Relaxed structures from a DFT study of CH3N(C)CHCH(O)N(CH3)CH3 adsorbed on Co(0001)

They can include metastable forms and reference structures, such as a clean host or a free molecule. Learned potentials proposed many of the starting structures, and made any amorphous part.

A slab (C6Co64H11N2O, net moment 102.3 μB), relaxed in rev-vdW-DF2 with the first 32 atoms held:
84
Lattice="9.913 0 0 -4.9565 8.5849 0 0 0 22.5" pbc="T T F"
Co 0 1.431 6
Co 2.478 1.431 6
Co 4.957 1.431 6
Co 7.435 1.431 6
Co -1.239 3.577 6
Co 1.239 3.577 6
Co 3.717 3.577 6
Co 6.196 3.577 6
Co -2.478 5.723 6
Co 0 5.723 6
Co 2.478 5.723 6
Co 4.957 5.723 6
Co -3.717 7.87 6
Co -1.239 7.87 6
Co 1.239 7.87 6
Co 3.717 7.87 6
Co 1.239 0.715 8.001
Co 3.717 0.715 8.001
Co 6.196 0.715 8.001
Co 8.674 0.715 8.001
Co 0 2.862 8.001
Co 2.478 2.862 8.001
Co 4.957 2.862 8.001
Co 7.435 2.862 8.001
Co -1.239 5.008 8.001
Co 1.239 5.008 8.001
Co 3.717 5.008 8.001
Co 6.196 5.008 8.001
Co -2.478 7.154 8.001
Co 0 7.154 8.001
Co 2.478 7.154 8.001
Co 4.957 7.154 8.001
Co 0.025 1.424 10.01
Co 7.427 1.417 10.014
Co -1.233 3.566 10.024
Co 1.243 3.566 10.02
Co 3.723 3.57 10.027
Co 6.199 3.576 10.022
Co -2.475 5.719 10.026
Co 0.002 5.727 10.03
Co 2.484 5.715 10.022
Co 4.958 5.732 10.044
Co -3.728 7.863 10.044
Co 3.717 7.864 10.027
Co 2.506 1.41 10.06
Co 4.956 1.408 10.069
Co -1.228 7.88 10.071
Co 1.219 7.868 10.067
Co 1.24 4.958 11.947
Co -2.516 7.143 11.949
Co 1.25 0.734 11.964
Co 6.243 0.732 12.047
Co 8.695 0.795 11.975
Co 0.004 2.853 11.966
Co 2.478 2.867 11.962
Co 4.977 2.88 11.955
Co 7.433 2.86 11.956
Co -1.262 4.968 11.953
Co 3.726 4.979 11.966
Co 6.182 5.019 11.973
Co 2.426 7.099 11.977
Co 3.744 0.733 12.126
Co -0.046 7.078 12.052
Co 4.954 7.145 12.093
C 3.66 7.976 13.155
O -0.072 7.009 13.936
C 6.495 0.218 13.977
N 2.597 7.754 14.004
N 4.018 0.604 14.262
H 5.132 2.414 14.424
H -2.33 7.603 14.511
C 0.214 8.221 14.505
H 6.85 1.077 14.574
H 1.946 0.67 14.681
H 3.396 2.547 14.799
C 2.81 0.027 14.903
C 4.283 1.908 14.908
H 3.589 6.189 14.964
C 2.734 6.85 15.156
H 1.818 6.257 15.263
H 0.258 8.098 15.62
H 4.501 1.769 15.985
H -2.005 8.55 16
H 2.918 7.44 16.07

A slab (C6Co64H11N2O, net moment 102.4 μB), relaxed in rev-vdW-DF2 with the first 32 atoms held:
84
Lattice="9.913 0 0 -4.9565 8.5849 0 0 0 22.5" pbc="T T F"
Co 0 1.431 6
Co 2.478 1.431 6
Co 4.957 1.431 6
Co 7.435 1.431 6
Co -1.239 3.577 6
Co 1.239 3.577 6
Co 3.717 3.577 6
Co 6.196 3.577 6
Co -2.478 5.723 6
Co 0 5.723 6
Co 2.478 5.723 6
Co 4.957 5.723 6
Co -3.717 7.87 6
Co -1.239 7.87 6
Co 1.239 7.87 6
Co 3.717 7.87 6
Co 1.239 0.715 8.001
Co 3.717 0.715 8.001
Co 6.196 0.715 8.001
Co 8.674 0.715 8.001
Co 0 2.862 8.001
Co 2.478 2.862 8.001
Co 4.957 2.862 8.001
Co 7.435 2.862 8.001
Co -1.239 5.008 8.001
Co 1.239 5.008 8.001
Co 3.717 5.008 8.001
Co 6.196 5.008 8.001
Co -2.478 7.154 8.001
Co 0 7.154 8.001
Co 2.478 7.154 8.001
Co 4.957 7.154 8.001
Co -0.002 1.417 10.044
Co 2.48 1.424 10.029
Co 7.453 1.413 10.043
Co -1.233 3.572 10.021
Co 1.24 3.571 10.018
Co 3.744 3.565 10.045
Co -2.478 5.723 10.017
Co -0.003 5.727 10.022
Co 2.475 5.728 10.008
Co -3.719 7.868 10.041
Co -1.228 7.88 10.021
Co 1.242 7.882 10.029
Co 3.74 7.863 10.048
Co 4.966 1.46 10.063
Co 6.19 3.57 10.06
Co 4.952 5.713 10.054
Co 2.45 2.846 11.946
Co -1.227 4.998 11.947
Co 1.187 4.976 11.946
Co -2.414 7.19 11.943
Co 1.259 0.725 11.976
Co 3.727 0.737 11.973
Co 6.171 0.744 11.972
Co -0.008 2.838 11.974
Co 7.469 2.834 11.952
Co 3.574 5 11.967
Co 6.258 5.015 11.979
Co 2.401 7.126 11.982
Co -0.011 7.163 11.958
Co 8.676 0.712 12.099
Co 5.057 7.087 12.108
Co 4.957 2.933 12.153
C 3.737 7.801 13.178
O 5.727 5.806 13.678
C 3.352 5.501 13.903
N 3.071 6.95 14.03
N 4.961 3.625 14.307
C 4.747 5.125 14.405
H 2.938 2.976 14.53
H 7.059 3.901 14.491
H 2.553 4.993 14.461
H 6.476 2.243 14.809
C 3.908 2.886 15.039
C 6.258 3.31 14.953
H 4.175 1.821 15.05
H 2.111 8.495 15.058
C 2.338 7.431 15.204
H 1.399 6.868 15.302
H 4.878 5.391 15.485
H 6.214 3.537 16.036
H 3.824 3.25 16.083
H 2.949 7.302 16.113

A slab (C6Co64H11N2O, net moment 102 μB), relaxed in rev-vdW-DF2 with the first 32 atoms held:
84
Lattice="9.913 0 0 -4.9565 8.5849 0 0 0 22.5" pbc="T T F"
Co 0 1.431 6
Co 2.478 1.431 6
Co 4.957 1.431 6
Co 7.435 1.431 6
Co -1.239 3.577 6
Co 1.239 3.577 6
Co 3.717 3.577 6
Co 6.196 3.577 6
Co -2.478 5.723 6
Co 0 5.723 6
Co 2.478 5.723 6
Co 4.957 5.723 6
Co -3.717 7.87 6
Co -1.239 7.87 6
Co 1.239 7.87 6
Co 3.717 7.87 6
Co 1.239 0.715 8.001
Co 3.717 0.715 8.001
Co 6.196 0.715 8.001
Co 8.674 0.715 8.001
Co 0 2.862 8.001
Co 2.478 2.862 8.001
Co 4.957 2.862 8.001
Co 7.435 2.862 8.001
Co -1.239 5.008 8.001
Co 1.239 5.008 8.001
Co 3.717 5.008 8.001
Co 6.196 5.008 8.001
Co -2.478 7.154 8.001
Co 0 7.154 8.001
Co 2.478 7.154 8.001
Co 4.957 7.154 8.001
Co 4.96 1.432 10.023
Co 7.436 1.444 10.031
Co -1.239 3.565 10.035
Co 1.243 3.58 10.02
Co 3.721 3.575 10.017
Co -2.473 5.735 10.035
Co 0.015 5.738 9.987
Co 2.481 5.727 10.028
Co 4.959 5.741 10.022
Co -1.245 7.862 10.016
Co 1.242 7.883 10.034
Co 3.725 7.87 10.033
Co 0.026 1.411 10.05
Co 2.461 1.412 10.051
Co 6.203 3.577 10.051
Co -3.718 7.866 10.108
Co 3.736 0.7 11.94
Co 8.641 0.744 11.948
Co 3.683 4.983 11.949
Co 6.191 0.741 11.979
Co 4.933 2.84 11.963
Co 0.02 2.859 11.954
Co 2.479 2.867 11.95
Co -1.172 4.989 11.979
Co 1.232 5.003 11.964
Co 6.128 5.024 11.982
Co -0.003 7.146 11.954
Co 2.43 7.161 11.96
Co 4.876 7.16 12.048
Co 1.267 0.711 12.13
Co 7.431 2.883 12.113
Co -2.44 7.125 12.051
C -2.399 4.405 13.201
O 4.797 7.184 13.936
N 6.768 5.222 14.015
C -2.762 6.662 13.981
N 1.314 0.42 14.268
H 3.439 0.345 14.409
H 9.164 0.848 14.533
C -3.921 7.526 14.509
H -1.833 6.779 14.568
H 0.352 2.256 14.687
H 2.701 1.916 14.801
C 2.584 0.829 14.904
C 0.222 1.189 14.915
H 5.881 3.593 14.972
C 6.015 4.667 15.152
H 5.038 5.164 15.217
H -4.008 7.425 15.623
H 2.58 0.564 15.981
H 0.247 1.04 16.013
H 6.585 4.823 16.083

A slab (C6Co64H11N2O, net moment 102.4 μB), relaxed in rev-vdW-DF2 with the first 32 atoms held:
84
Lattice="9.913 0 0 -4.9565 8.5849 0 0 0 22.5" pbc="T T F"
Co 0 1.431 6
Co 2.478 1.431 6
Co 4.957 1.431 6
Co 7.435 1.431 6
Co -1.239 3.577 6
Co 1.239 3.577 6
Co 3.717 3.577 6
Co 6.196 3.577 6
Co -2.478 5.723 6
Co 0 5.723 6
Co 2.478 5.723 6
Co 4.957 5.723 6
Co -3.717 7.87 6
Co -1.239 7.87 6
Co 1.239 7.87 6
Co 3.717 7.87 6
Co 1.239 0.715 8.001
Co 3.717 0.715 8.001
Co 6.196 0.715 8.001
Co 8.674 0.715 8.001
Co 0 2.862 8.001
Co 2.478 2.862 8.001
Co 4.957 2.862 8.001
Co 7.435 2.862 8.001
Co -1.239 5.008 8.001
Co 1.239 5.008 8.001
Co 3.717 5.008 8.001
Co 6.196 5.008 8.001
Co -2.478 7.154 8.001
Co 0 7.154 8.001
Co 2.478 7.154 8.001
Co 4.957 7.154 8.001
Co 2.481 1.419 10.015
Co 4.971 1.434 10.021
Co -1.241 3.58 9.996
Co 1.253 3.566 10.048
Co 6.189 3.577 10.021
Co -2.493 5.726 10.027
Co -0.001 5.718 10.014
Co 4.942 5.712 10.027
Co -3.724 7.867 10.018
Co -1.237 7.862 10.021
Co 1.245 7.869 10.027
Co 0.003 1.436 10.067
Co 7.467 1.419 10.056
Co 3.707 3.57 10.069
Co 2.49 5.725 10.055
Co 3.726 7.899 10.063
Co 3.792 0.688 11.944
Co 7.418 2.878 11.938
Co -1.291 5.035 11.943
Co 1.288 0.69 11.967
Co 6.225 0.712 11.967
Co 4.984 2.848 11.978
Co -0.069 2.975 11.967
Co 6.173 5.001 11.976
Co 1.2 5.073 11.991
Co -2.475 7.146 11.954
Co 4.952 7.12 11.952
Co 0.003 7.166 11.957
Co 2.493 7.195 11.974
Co 2.497 2.768 12.135
Co 3.708 4.994 12.114
Co 8.737 0.758 12.157
C 2.44 4.248 13.231
O 1.703 1.535 13.68
C 0.238 3.43 13.908
N 1.352 4.396 14.053
N -0.564 1.088 14.309
C 0.618 2.033 14.405
H 7.766 2.501 14.542
H -0.605 3.862 14.465
H -4.225 7.998 14.467
H 3.969 7.669 14.82
C 4.784 8.394 14.948
C 8.182 1.619 15.048
H 7.399 0.848 15.059
H 2.202 5.989 15.103
C 1.361 5.293 15.212
H 0.418 5.859 15.24
H 0.914 2.057 15.486
H -4.931 8.546 16.027
H 8.457 1.874 16.091
H 1.474 4.711 16.141
